Relaxed structures from a DFT study of interstitial Cu at the As core of the 90° Shockley partial in GaAs (F-43m)

They can include metastable forms and reference structures, such as a clean host or a free molecule. Learned potentials proposed many of the starting structures, and made any amorphous part.

The defect in the dipole's cell (As288CuGa288, charge -3), relaxed in r2SCAN:
577
Lattice="19.6274 -19.6999 0.0151 21.968 19.6999 -0.0305 0 0 16.0337" pbc="T T T"
As 20.419 -16.833 0.043
Ga 22.707 -15.995 0.03
As 15.666 -13.554 0.021
As 22.614 -13.536 0.018
Ga 17.984 -12.728 0.021
Ga 24.895 -12.667 0.005
As 10.971 -10.265 0.01
As 17.964 -10.264 0.014
As 24.878 -10.225 0.002
Ga 20.284 -9.442 0.011
As 20.328 -6.984 0.012
Ga 15.704 -6.155 0.005
Ga 22.646 -6.151 0.006
Ga 29.518 -6.171 0.001
Ga 8.605 -6.117 0.014
As 8.519 -3.658 0.02
As 15.832 -3.697 0.001
As 22.767 -3.698 0.012
Ga 31.88 -3.032 0.046
Ga 3.842 -2.86 0.026
Ga 18.193 -2.882 0.008
Ga 25.088 -2.855 -0.003
As 18.519 -0.436 0.007
As 25.364 -0.411 0.004
As 38.294 -0.444 0.035
Ga 20.842 0.407 0.001
As 35.42 2.823 0.015
As 21.12 2.858 -0.002
Ga 16.627 3.746 -0.005
Ga 23.451 3.697 -0.008
Ga 37.739 3.681 0.018
As 16.704 6.178 -0.014
As 23.57 6.156 -0.008
Ga 19 6.978 -0.007
Ga 25.897 6.984 -0.011
As 19.035 9.419 -0.008
As 25.944 9.444 -0.012
Ga 21.329 10.257 -0.011
Ga 28.268 10.274 -0.014
As 21.307 12.706 -0.01
As 28.254 12.736 -0.016
Ga 23.604 13.542 -0.01
As 23.517 15.993 -0.005
Ga 18.896 16.793 -0.013
As 3.503 -0.409 0.112
Ga 1.169 0.415 0.091
Ga 7.925 0.407 0.061
Ga 13.874 0.62 0.276
As 32.43 -0.645 0.353
Ga 11.637 0.616 1.311
As 34.643 -0.652 1.656
Ga 12.182 -6.061 1.945
As 12.245 -3.576 1.855
As 10.956 2.938 1.898
Ga 8.698 7.035 1.947
As 16.939 -16.895 2.046
Ga 19.237 -16.02 2.048
As 19.142 -13.562 2.026
As 26.042 -13.491 1.992
Ga 14.438 -12.787 2.023
Ga 21.45 -12.725 2.021
As 14.455 -10.294 2.015
As 21.434 -10.268 2.013
As 28.306 -10.234 1.986
Ga 16.787 -9.458 2.021
Ga 30.612 -9.469 1.998
Ga 9.812 -9.399 2.02
Ga 23.738 -9.422 2.011
As 16.838 -6.985 2.025
As 23.783 -6.971 2.009
As 30.609 -7.042 2.002
As 9.833 -6.904 2.014
Ga 32.922 -6.339 2.02
Ga 19.176 -6.167 2.019
Ga 26.093 -6.138 2
As 32.915 -3.934 2.036
As 5.054 -3.667 2.032
As 19.305 -3.706 2.027
As 26.201 -3.688 2.002
Ga 35.145 -3.049 1.961
Ga 21.645 -2.867 2.016
Ga 28.518 -2.87 2.003
Ga 14.684 -2.819 1.983
As 21.92 -0.416 2.028
As 28.73 -0.415 1.966
Ga 17.483 0.4 2.033
Ga 24.264 0.427 2.006
Ga 31.032 0.393 2.039
As 31.61 2.806 2.007
As 4.24 2.875 2.013
As 17.699 2.858 1.999
As 24.591 2.876 1.995
Ga 34.054 3.557 1.988
Ga 20.003 3.686 2.004
Ga 26.959 3.688 1.971
Ga 6.488 3.767 1.968
Ga 13.199 3.826 1.967
As 20.122 6.139 1.997
As 34.062 6.062 1.98
As 13.262 6.244 1.991
As 27.058 6.157 1.988
Ga 15.573 6.976 1.989
Ga 22.43 6.98 1.996
Ga 29.406 6.963 1.976
As 15.591 9.404 1.979
As 22.478 9.436 1.993
As 29.45 9.447 1.983
Ga 17.881 10.229 1.991
Ga 24.79 10.273 1.993
As 17.857 12.67 1.985
As 24.779 12.73 1.994
Ga 20.138 13.518 1.988
Ga 27.092 13.574 1.995
As 20.046 15.96 1.99
Ga 22.316 16.81 1.99
As 21.982 19.258 2.021
Ga 7.369 -2.788 2.069
As 15.196 -0.407 2.061
Ga 39.25 0.331 2.138
Ga 4.695 0.43 2.087
As 7.072 -0.332 2.213
As 11.75 -0.362 3.636
Ga 11.197 -2.754 3.916
Ga 9.85 3.814 3.928
As 9.84 6.245 3.94
As 20.436 -16.842 4.033
Ga 22.721 -15.993 4.031
As 15.59 -13.674 4.023
As 22.616 -13.538 4.02
Ga 17.926 -12.794 4.024
Ga 24.907 -12.697 4.011
As 10.969 -10.277 4.022
As 17.94 -10.316 4.018
As 24.883 -10.244 4.009
Ga 20.265 -9.469 4.016
Ga 13.293 -9.413 4.008
Ga 27.181 -9.416 3.996
As 20.326 -7.005 4.015
As 27.209 -6.97 4.004
As 13.322 -6.919 3.986
Ga 22.645 -6.155 4.011
Ga 29.517 -6.179 4.006
Ga 15.676 -6.127 4.025
Ga 8.682 -6.006 4.026
As 36.314 -3.77 3.987
As 15.773 -3.658 4.036
As 22.778 -3.7 4.013
As 29.582 -3.73 4.012
As 8.715 -3.498 4.035
Ga 31.886 -2.956 4.014
Ga 3.811 -2.877 4.022
Ga 18.153 -2.865 4.025
Ga 25.102 -2.855 4.008
As 32.03 -0.484 4.03
As 37.952 -0.474 4.02
As 3.483 -0.422 4.026
As 25.374 -0.403 4.012
Ga 34.38 0.307 3.992
Ga 1.161 0.399 4.014
Ga 14.046 0.393 4.05
Ga 20.813 0.411 4.043
Ga 27.711 0.433 4.005
As 35.169 2.687 4.002
As 14.271 2.87 3.956
As 21.125 2.861 4.008
As 28.071 2.878 4.006
As 7.569 3.005 3.997
Ga 37.63 3.515 4.003
Ga 16.57 3.674 3.998
Ga 23.455 3.706 3.999
Ga 30.457 3.672 4.012
As 16.677 6.127 3.995
As 30.545 6.143 4.001
As 23.58 6.166 3.999
Ga 18.979 6.948 3.998
Ga 32.905 6.923 3.998
Ga 12.132 7.029 3.995
Ga 25.909 6.999 3.992
As 19.02 9.397 3.99
As 12.133 9.452 3.993
As 25.966 9.466 3.994
Ga 14.457 10.173 3.992
Ga 21.317 10.241 3.996
Ga 28.296 10.311 3.988
As 14.457 12.585 3.988
As 21.293 12.692 3.991
As 28.314 12.792 3.992
Ga 16.711 13.488 3.984
Ga 23.59 13.527 3.994
As 23.492 15.976 3.99
Ga 18.936 16.873 3.989
As 18.478 -0.418 4.088
Ga 8.091 0.621 4.298
Ga 10.32 0.611 5.336
Ga 39.298 0.325 5.879
As 10.936 2.938 5.909
As 16.933 -16.904 6.024
Ga 19.232 -16.027 6.021
As 19.139 -13.567 6.025
As 26.038 -13.493 6.027
Ga 14.432 -12.795 6.019
Ga 21.449 -12.729 6.021
As 14.452 -10.301 6.005
As 21.431 -10.269 6.02
As 28.307 -10.243 5.995
Ga 16.785 -9.469 6.016
Ga 30.608 -9.462 6.008
Ga 9.812 -9.403 6.026
Ga 23.737 -9.422 6.01
As 16.844 -7 6.012
As 23.782 -6.969 6.016
As 30.612 -7.038 6.009
As 9.831 -6.909 6.029
Ga 32.928 -6.347 5.989
Ga 19.179 -6.175 6.015
Ga 12.177 -6.065 6.009
Ga 26.093 -6.139 6.01
As 32.938 -3.947 5.966
As 5.023 -3.698 6.017
As 19.312 -3.717 6.013
As 26.2 -3.686 6.017
As 12.232 -3.575 6.008
Ga 35.172 -3.068 6.022
Ga 21.651 -2.876 6.013
Ga 28.516 -2.871 6.02
Ga 7.324 -2.81 6.018
As 21.944 -0.426 6.02
As 28.753 -0.416 6.047
Ga 24.256 0.435 6.003
Ga 31.075 0.39 6.049
As 31.589 2.819 6.036
As 4.23 2.879 6.021
As 17.678 2.855 6.012
As 24.575 2.883 6.011
Ga 34.039 3.543 6.021
Ga 13.225 3.725 5.971
Ga 19.997 3.677 6.01
Ga 26.924 3.717 6.009
Ga 6.49 3.766 6.024
As 20.116 6.135 6.005
As 34.058 6.052 6.014
As 13.251 6.173 5.986
As 27.047 6.178 6.006
Ga 8.701 7.02 5.96
Ga 15.556 6.951 6.001
Ga 22.428 6.971 6.005
Ga 29.389 6.999 6.002
As 15.586 9.385 6.003
As 22.472 9.428 6.002
As 29.442 9.47 6.001
Ga 17.88 10.212 5.99
Ga 24.786 10.258 6.001
As 17.865 12.65 5.978
As 24.765 12.714 5.997
Ga 20.143 13.513 5.995
Ga 27.077 13.549 5.992
As 20.059 15.956 5.982
Ga 22.328 16.812 5.995
As 22.042 19.267 5.991
Ga 14.639 -2.79 6.063
As 6.773 -0.399 6.097
Ga 4.495 0.416 6.062
Ga 17.301 0.41 6.087
As 14.91 -0.337 6.206
As 34.706 -0.68 6.278
As 10.21 -0.386 7.638
As 32.523 -0.624 7.712
Ga 10.825 -2.776 7.915
Ga 9.864 3.787 7.929
As 20.42 -16.836 8.03
Ga 22.707 -15.996 8.031
As 15.65 -13.576 8.025
As 22.615 -13.537 8.026
Ga 17.971 -12.739 8.029
Ga 24.896 -12.666 8.017
As 10.968 -10.273 8.036
As 17.957 -10.274 8.026
As 24.88 -10.223 8.016
Ga 13.303 -9.446 8.013
Ga 20.279 -9.447 8.024
Ga 27.185 -9.408 8
As 13.354 -6.965 7.99
As 20.324 -6.988 8.025
As 27.219 -6.964 8.01
Ga 15.702 -6.158 8.018
Ga 22.643 -6.152 8.021
Ga 29.53 -6.17 8.015
Ga 8.603 -6.117 8.034
As 36.322 -3.863 8.01
As 8.517 -3.658 8.038
As 15.831 -3.699 8.016
As 22.763 -3.697 8.025
As 29.617 -3.723 8.01
Ga 31.94 -3.001 7.951
Ga 3.837 -2.864 8.036
Ga 18.192 -2.882 8.023
Ga 25.085 -2.858 8.019
As 38.335 -0.457 7.969
As 18.522 -0.437 8.025
As 25.308 -0.403 8.023
Ga 36.028 0.344 8.025
Ga 1.159 0.409 8.048
Ga 20.846 0.409 8.023
Ga 27.613 0.448 8.004
As 35.392 2.76 7.986
As 7.624 2.888 8.003
As 21.121 2.859 8.02
As 28.052 2.884 8.023
As 14.347 3.003 8.008
Ga 16.631 3.747 8.016
Ga 23.452 3.698 8.027
Ga 30.433 3.698 8.018
Ga 37.71 3.656 7.99
As 9.834 6.222 7.96
As 16.706 6.179 8.012
As 23.571 6.156 8.016
As 30.537 6.162 8.015
Ga 32.904 6.927 8.018
Ga 12.131 7.004 7.986
Ga 19.001 6.983 8.008
Ga 25.899 6.981 8.023
As 12.131 9.435 7.991
As 19.031 9.425 8.003
As 25.943 9.442 8.013
Ga 14.442 10.197 8.003
Ga 21.328 10.257 8.006
Ga 28.268 10.268 8.016
As 14.437 12.621 8.002
As 21.303 12.706 8.003
As 28.253 12.732 8.007
Ga 16.733 13.418 7.995
Ga 23.6 13.54 8.003
As 23.511 15.991 8.001
Ga 18.914 16.781 7.987
As 3.495 -0.412 8.107
Ga 7.922 0.404 8.077
Ga 13.875 0.621 8.294
Ga 11.637 0.618 9.328
As 12.246 -3.576 9.871
As 10.956 2.94 9.916
As 16.962 -16.845 10.029
Ga 19.263 -16.004 10.036
As 19.158 -13.546 10.032
As 26.044 -13.488 10.006
Ga 14.449 -12.782 10.034
Ga 21.463 -12.718 10.029
As 14.459 -10.289 10.025
As 21.439 -10.261 10.026
As 28.315 -10.225 10
Ga 16.792 -9.453 10.033
Ga 30.624 -9.451 10.008
Ga 9.813 -9.398 10.043
Ga 23.742 -9.421 10.024
As 16.84 -6.981 10.038
As 23.782 -6.971 10.023
As 30.633 -7.021 10.016
As 9.833 -6.902 10.032
Ga 19.179 -6.164 10.033
Ga 32.936 -6.244 10.015
Ga 12.182 -6.062 9.96
Ga 26.09 -6.144 10.014
As 32.96 -3.822 10.018
As 5.048 -3.663 10.048
As 19.307 -3.704 10.041
As 26.196 -3.693 10.016
Ga 35.26 -3.029 10.032
Ga 21.647 -2.866 10.036
Ga 28.521 -2.905 10.018
Ga 14.685 -2.82 9.999
As 28.644 -0.437 10.004
Cu 32.96 -0.422 9.986
Ga 39.354 0.405 10.006
As 31.629 2.843 10.001
As 4.234 2.879 10.022
As 17.701 2.856 10.019
As 24.589 2.876 10.037
Ga 34.142 3.493 10.005
Ga 20.003 3.687 10.026
Ga 6.485 3.769 9.98
Ga 13.199 3.828 9.985
As 34.083 6.025 10.008
As 20.121 6.142 10.014
As 13.262 6.247 10.011
As 27.058 6.158 10.032
Ga 8.701 7.042 9.96
Ga 15.571 6.984 10.014
Ga 22.429 6.981 10.02
Ga 29.406 6.963 10.049
As 15.588 9.415 10.013
As 22.476 9.437 10.013
As 29.45 9.448 10.023
Ga 17.886 10.219 10.015
Ga 24.787 10.276 10.016
As 17.868 12.654 10.017
As 24.775 12.734 10.012
Ga 20.143 13.516 10.008
Ga 27.089 13.577 10.015
As 20.053 15.964 10.006
Ga 22.324 16.809 10.003
As 22.037 19.267 10.013
Ga 7.363 -2.786 10.085
As 35.211 -0.616 10.06
As 15.197 -0.407 10.078
As 21.921 -0.415 10.054
Ga 4.678 0.432 10.093
Ga 17.485 0.399 10.052
Ga 24.263 0.427 10.063
Ga 30.852 0.503 10.065
Ga 26.956 3.689 10.064
As 7.058 -0.33 10.227
As 11.748 -0.362 11.652
Ga 11.197 -2.754 11.932
Ga 9.846 3.821 11.944
As 20.43 -16.826 12.047
Ga 22.72 -15.992 12.046
As 15.676 -13.555 12.037
As 22.616 -13.538 12.035
Ga 17.993 -12.727 12.037
Ga 24.906 -12.702 12.026
As 10.978 -10.278 12.036
As 17.972 -10.266 12.033
As 24.876 -10.253 12.025
Ga 13.3 -9.408 12.021
Ga 20.291 -9.442 12.031
Ga 27.172 -9.432 12.011
As 20.337 -6.985 12.031
As 27.187 -6.997 12.019
As 13.326 -6.914 12.001
Ga 29.489 -6.215 12.015
Ga 15.681 -6.123 12.04
Ga 22.654 -6.146 12.028
Ga 8.681 -6.001 12.042
As 29.518 -3.796 12.037
As 22.784 -3.694 12.028
Ga 31.793 -2.991 12
Ga 3.81 -2.87 12.041
Ga 18.157 -2.864 12.042
Ga 25.107 -2.854 12.036
As 3.481 -0.414 12.047
As 25.403 -0.411 12.049
Ga 1.163 0.421 12.039
Ga 36.065 0.394 12.031
As 35.438 2.807 12.016
As 14.269 2.87 11.973
As 21.123 2.862 12.031
As 7.564 3.01 12.013
Ga 16.567 3.674 12.015
Ga 23.453 3.704 12.036
Ga 37.747 3.683 12.007
As 16.676 6.127 12.014
As 23.578 6.166 12.022
As 9.84 6.253 11.956
Ga 18.979 6.946 12.019
Ga 32.928 6.92 12.012
Ga 12.132 7.041 12.011
Ga 25.905 7.003 12.025
As 19.022 9.393 12.015
As 12.133 9.468 12.01
As 25.964 9.471 12.017
Ga 14.444 10.225 12.012
Ga 21.316 10.244 12.016
Ga 28.294 10.317 12.016
As 14.44 12.653 12.01
As 21.295 12.697 12.013
As 28.313 12.798 12.012
Ga 16.731 13.457 12.029
Ga 23.59 13.535 12.013
As 23.49 15.987 12.013
Ga 18.925 16.806 12.022
As 36.321 -3.814 12.062
As 15.775 -3.656 12.052
As 8.713 -3.493 12.051
As 31.709 -0.574 12.056
As 18.48 -0.418 12.107
As 38.368 -0.428 12.062
Ga 14.044 0.393 12.066
Ga 20.815 0.411 12.07
As 28.13 2.827 12.054
Ga 30.548 3.585 12.08
As 30.58 6.091 12.051
Ga 27.781 0.357 12.172
Ga 8.081 0.624 12.313
Ga 10.315 0.613 13.349
As 10.932 2.94 13.924
As 19.159 -13.543 14.048
As 26.039 -13.488 14.046
Ga 14.493 -12.73 14.04
Ga 21.464 -12.718 14.044
As 14.48 -10.255 14.025
As 21.438 -10.261 14.039
As 28.314 -10.233 14.014
Ga 9.814 -9.401 14.036
Ga 16.81 -9.44 14.037
Ga 23.74 -9.422 14.028
Ga 30.617 -9.438 14.028
As 16.856 -6.978 14.031
As 23.779 -6.972 14.034
As 30.621 -7.01 14.027
As 9.833 -6.907 14.042
Ga 19.191 -6.162 14.034
Ga 32.925 -6.241 14.022
Ga 12.179 -6.065 14.025
Ga 26.088 -6.146 14.027
As 32.903 -3.814 14.014
As 5.022 -3.69 14.036
As 19.32 -3.708 14.031
As 26.195 -3.704 14.037
As 12.233 -3.575 14.023
Ga 21.659 -2.872 14.033
Ga 35.142 -2.929 14.01
Ga 7.324 -2.805 14.035
Ga 28.48 -2.807 14.027
As 34.976 -0.463 13.969
As 21.956 -0.424 14.042
Ga 24.278 0.422 14.035
As 4.223 2.884 14.044
As 17.674 2.852 14.028
As 24.597 2.875 14.029
Ga 34.219 3.646 14.029
Ga 13.221 3.728 13.986
Ga 19.99 3.675 14.028
Ga 26.962 3.698 14.027
Ga 6.486 3.77 14.043
As 20.114 6.133 14.024
As 34.14 6.123 14.017
As 13.248 6.178 14.001
As 27.058 6.166 14.022
Ga 8.704 7.028 13.979
Ga 15.551 6.961 14.012
Ga 22.423 6.974 14.022
Ga 29.404 6.979 14.02
As 15.581 9.399 14.01
As 22.472 9.43 14.019
As 29.449 9.458 14.017
Ga 17.883 10.204 14.019
Ga 24.782 10.266 14.018
As 17.876 12.64 14.019
As 24.765 12.722 14.015
Ga 20.148 13.517 14.02
Ga 27.076 13.559 14.01
As 20.067 15.969 14.025
Ga 22.338 16.819 14.029
As 16.962 -16.837 14.065
Ga 19.265 -16.002 14.06
Ga 14.64 -2.791 14.079
As 29.058 -0.459 14.069
As 6.768 -0.394 14.117
Ga 4.488 0.421 14.09
Ga 17.297 0.408 14.103
Ga 32.647 0.365 14.091
Ga 39.404 0.42 14.079
As 31.887 2.768 14.056
As 22.097 19.282 14.054
As 14.908 -0.338 14.222
As 10.21 -0.385 15.651
Ga 10.826 -2.776 15.93
Ga 27.723 0.359 15.912
Ga 9.864 3.789 15.945
Ga 13.307 -9.439 16.033
Ga 27.182 -9.412 16.018
As 13.356 -6.96 16.01
As 27.211 -6.971 16.029
As 36.284 -3.809 15.992
As 29.563 -3.732 16.024
Ga 35.998 0.4 15.961
As 28.11 2.828 16.005
As 7.624 2.89 16.021
As 14.344 3.002 16.023
Ga 30.52 3.598 15.995
As 30.569 6.099 16.001
As 9.834 6.224 15.978
Ga 32.911 6.939 16.009
Ga 12.131 7.008 16.003
As 12.13 9.441 16.009
Ga 14.44 10.206 16.01
As 14.43 12.635 16.008
Ga 16.716 13.456 16.003
